Relaxed crystal structures

Al5As3S3 (Cm), relaxed in r2SCAN+rVV10:
{"group": "Cm", "cell": {"a": 6.647, "b": 11.597, "c": 6.75, "beta": 110.01}, "sites": [["Al", "4b", 0, 0.3362, 0], ["Al", "2a", 0.4881, 0, 0.5343], ["Al", "4b", 0.5007, 0.338, 0.5311], ["As", "4b", 0.1122, 0.3317, 0.3867], ["As", "2a", 0.6656, 0, 0.906], ["S", "2a", 0.1171, 0, 0.4087], ["S", "4b", 0.6291, 0.331, 0.892]]}

CdInAsS (Pca21), relaxed in r2SCAN+rVV10:
{"group": "Pca2_1", "cell": {"a": 7.303, "b": 8.402, "c": 6.923}, "sites": [["In", "4a", 0.0778, 0.1221, 0], ["Cd", "4a", 0.0899, 0.625, 0.0247], ["As", "4a", 0.0852, 0.1338, 0.3767], ["S", "4a", 0.0805, 0.6216, 0.3958]]}
